Relaxed crystal structures

LiBeN (P4/nmm), relaxed in r2SCAN:
{"group": "P4/nmm", "origin": 2, "cell": {"a": 2.999, "c": 4.769}, "sites": [["Be", "2a", 0.75, 0.25, 0], ["N", "2c", 0.25, 0.25, 0.1913], ["Li", "2c", 0.25, 0.25, 0.6209]]}

LiBeN (P21/c), relaxed in r2SCAN:
{"group": "P2_1/c", "cell": {"a": 4.876, "b": 4.722, "c": 5.777, "beta": 130.71}, "sites": [["Li", "4e", 0.3236, 0.542, 0.2357], ["Be", "4e", 0.0813, 0.1073, 0.1882], ["N", "4e", 0.1519, 0.1957, 0.952]]}

LiMgN (I-4), relaxed in r2SCAN:
{"group": "I-4", "cell": {"a": 7.896, "c": 4.969}, "sites": [["N", "2a", 0, 0, 0], ["N", "8g", 0.2011, 0.3988, 0.0169], ["Mg", "2c", 0, 0.5, 0.25], ["Mg", "8g", 0.0989, 0.1845, 0.2572], ["Li", "2d", 0, 0.5, 0.75], ["Li", "8g", 0.1039, 0.2203, 0.7572]]}

LiBeN (I-4m2), relaxed in r2SCAN:
{"group": "I-4m2", "cell": {"a": 3.087, "c": 10.094}, "sites": [["Be", "2a", 0, 0, 0], ["Be", "2c", 0, 0.5, 0.25], ["N", "4f", 0, 0.5, 0.0983], ["Li", "4f", 0, 0.5, 0.8781]]}

LiBeN (I4/mcm), relaxed in r2SCAN:
{"group": "I4/mcm", "cell": {"a": 5.558, "c": 8.235}, "sites": [["Li", "4b", 0, 0.5, 0.25], ["Li", "4c", 0, 0, 0], ["Be", "8h", 0.1327, 0.6327, 0], ["N", "8h", 0.3373, 0.8373, 0]]}

LiBeN (I-4), relaxed in r2SCAN:
{"group": "I-4", "cell": {"a": 6.897, "c": 4.451}, "sites": [["N", "2a", 0, 0, 0], ["N", "8g", 0.1943, 0.3995, 0.0453], ["Be", "2c", 0, 0.5, 0.25], ["Be", "8g", 0.0833, 0.2071, 0.2368], ["Li", "2d", 0, 0.5, 0.75], ["Li", "8g", 0.0945, 0.2131, 0.7471]]}

LiZnN (I-4), relaxed in r2SCAN:
{"group": "I-4", "cell": {"a": 7.738, "c": 4.892}, "sites": [["N", "2a", 0, 0, 0], ["N", "8g", 0.2022, 0.3992, 0.0098], ["Zn", "2c", 0, 0.5, 0.25], ["Zn", "8g", 0.0975, 0.1876, 0.2551], ["Li", "2d", 0, 0.5, 0.75], ["Li", "8g", 0.1039, 0.2146, 0.7544]]}

LiMgN (P42/mmc), relaxed in r2SCAN:
{"group": "P4_2/mmc", "cell": {"a": 3.504, "c": 14.943}, "sites": [["Mg", "4g", 0, 0, 0.0882], ["Mg", "2f", 0.5, 0.5, 0.25], ["Li", "4h", 0.5, 0.5, 0.0765], ["Li", "2e", 0, 0, 0.25], ["N", "2c", 0, 0.5, 0], ["N", "4i", 0, 0.5, 0.3323]]}
